Relaxed crystal structures

CsMgBr3 (Pm-3m), relaxed in r2SCAN+rVV10:
{"group": "Pm-3m", "cell": {"a": 5.346}, "sites": [["Cs", "1a", 0, 0, 0], ["Mg", "1b", 0.5, 0.5, 0.5], ["Br", "3c", 0, 0.5, 0.5]]}

MgInBr3 (Pm-3m), relaxed in r2SCAN+rVV10:
{"group": "Pm-3m", "cell": {"a": 5.243}, "sites": [["In", "1a", 0, 0, 0], ["Mg", "1b", 0.5, 0.5, 0.5], ["Br", "3c", 0, 0.5, 0.5]]}

RbZnBr3 (Pm-3m), relaxed in r2SCAN+rVV10:
{"group": "Pm-3m", "cell": {"a": 5.209}, "sites": [["Rb", "1a", 0, 0, 0], ["Zn", "1b", 0.5, 0.5, 0.5], ["Br", "3c", 0, 0.5, 0.5]]}

RbZnBr3 (Pm-3m), relaxed in r2SCAN:
{"group": "Pm-3m", "cell": {"a": 5.25}, "sites": [["Rb", "1a", 0, 0, 0], ["Zn", "1b", 0.5, 0.5, 0.5], ["Br", "3c", 0, 0.5, 0.5]]}

CsNiBr3 (Pm-3m), relaxed in r2SCAN+rVV10:
{"group": "Pm-3m", "cell": {"a": 5.164}, "sites": [["Cs", "1a", 0, 0, 0], ["Ni", "1b", 0.5, 0.5, 0.5], ["Br", "3c", 0, 0.5, 0.5]]}

RbRuBr3 (Pm-3m), relaxed in r2SCAN+rVV10:
{"group": "Pm-3m", "cell": {"a": 5.192}, "sites": [["Rb", "1a", 0, 0, 0], ["Ru", "1b", 0.5, 0.5, 0.5], ["Br", "3c", 0, 0.5, 0.5]]}

RbRuBr3 (Pm-3m), no spin, relaxed in r2SCAN+rVV10:
{"group": "Pm-3m", "cell": {"a": 5.132}, "sites": [["Rb", "1a", 0, 0, 0], ["Ru", "1b", 0.5, 0.5, 0.5], ["Br", "3c", 0, 0.5, 0.5]]}

KMgBr3 (Pm-3m), relaxed in r2SCAN+rVV10:
{"group": "Pm-3m", "cell": {"a": 5.266}, "sites": [["K", "1a", 0, 0, 0], ["Mg", "1b", 0.5, 0.5, 0.5], ["Br", "3c", 0, 0.5, 0.5]]}

TlZnBr3 (Pm-3m), relaxed in r2SCAN+rVV10:
{"group": "Pm-3m", "cell": {"a": 5.158}, "sites": [["Tl", "1a", 0, 0, 0], ["Zn", "1b", 0.5, 0.5, 0.5], ["Br", "3c", 0, 0.5, 0.5]]}
